Relaxed crystal structures

Y3MgO (Pm-3m), relaxed in r2SCAN+rVV10:
{"group": "Pm-3m", "cell": {"a": 4.82}, "sites": [["Y", "3c", 0, 0.5, 0.5], ["Mg", "1a", 0, 0, 0], ["O", "1b", 0.5, 0.5, 0.5]]}

MgPdIn3 (P21/c), relaxed in r2SCAN+rVV10:
{"group": "P2_1/c", "cell": {"a": 7.931, "b": 5.789, "c": 9.394, "beta": 105.74}, "sites": [["Mg", "4e", 0.1263, 0.2489, 0.1562], ["Pd", "4e", 0.1963, 0.0047, 0.921], ["In", "4e", 0.1264, 0.7481, 0.1559], ["In", "4e", 0.3061, 0.0096, 0.4495], ["In", "4e", 0.494, 0.5019, 0.6706]]}

MgPdIn3 (I4mm), relaxed in r2SCAN+rVV10:
{"group": "I4mm", "cell": {"a": 3.138, "c": 21.599}, "sites": [["Mg", "2a", 0, 0, 0], ["Pd", "2a", 0, 0, 0.5736], ["In", "2a", 0, 0, 0.1538], ["In", "2a", 0, 0, 0.773], ["In", "2a", 0, 0, 0.3939]]}

Ba3MgO (Pm-3m), relaxed in r2SCAN+rVV10:
{"group": "Pm-3m", "cell": {"a": 5.569}, "sites": [["Ba", "3c", 0, 0.5, 0.5], ["Mg", "1a", 0, 0, 0], ["O", "1b", 0.5, 0.5, 0.5]]}

CeMgGa3 (I-4m2), relaxed in r2SCAN+rVV10:
{"group": "I-4m2", "cell": {"a": 4.259, "c": 11.224}, "sites": [["Ce", "2a", 0, 0, 0], ["Mg", "2c", 0, 0.5, 0.25], ["Ga", "2d", 0, 0.5, 0.75], ["Ga", "4e", 0, 0, 0.3906]]}

Ba3MgTl (Cmcm), relaxed in r2SCAN+rVV10:
{"group": "Cmcm", "cell": {"a": 6.081, "b": 23.673, "c": 6.075}, "sites": [["Ba", "4c", 0, 0.0752, 0.25], ["Ba", "4c", 0, 0.2495, 0.25], ["Ba", "4c", 0, 0.4235, 0.25], ["Mg", "4c", 0, 0.6613, 0.25], ["Tl", "4c", 0, 0.8414, 0.25]]}

Ba3MgTl (Pmc21), relaxed in r2SCAN+rVV10:
{"group": "Pmc2_1", "cell": {"a": 5.579, "b": 8.954, "c": 9.129}, "sites": [["Ba", "2a", 0, 0.7673, 0], ["Ba", "2b", 0.5, 0.405, 0.1744], ["Ba", "2b", 0.5, 0.0741, 0.8372], ["Mg", "2a", 0, 0.6437, 0.3942], ["Tl", "2a", 0, 0.868, 0.6289]]}

LaMgGa3 (I-4m2), no spin, relaxed in r2SCAN+rVV10:
{"group": "I-4m2", "cell": {"a": 4.33, "c": 11.169}, "sites": [["La", "2a", 0, 0, 0], ["Mg", "2c", 0, 0.5, 0.25], ["Ga", "2d", 0, 0.5, 0.75], ["Ga", "4e", 0, 0, 0.3892]]}

CaMgGa3 (I-4m2), no spin, relaxed in r2SCAN+rVV10:
{"group": "I-4m2", "cell": {"a": 4.241, "c": 11.33}, "sites": [["Ca", "2a", 0, 0, 0], ["Mg", "2c", 0, 0.5, 0.25], ["Ga", "2d", 0, 0.5, 0.75], ["Ga", "4e", 0, 0, 0.392]]}

Sc3MgIn (I4mm), relaxed in r2SCAN+rVV10:
{"group": "I4mm", "cell": {"a": 3.522, "c": 18.54}, "sites": [["Sc", "2a", 0, 0, 0], ["Mg", "2a", 0, 0, 0.5988], ["Sc", "2a", 0, 0, 0.1961], ["Sc", "2a", 0, 0, 0.8063], ["In", "2a", 0, 0, 0.4036]]}
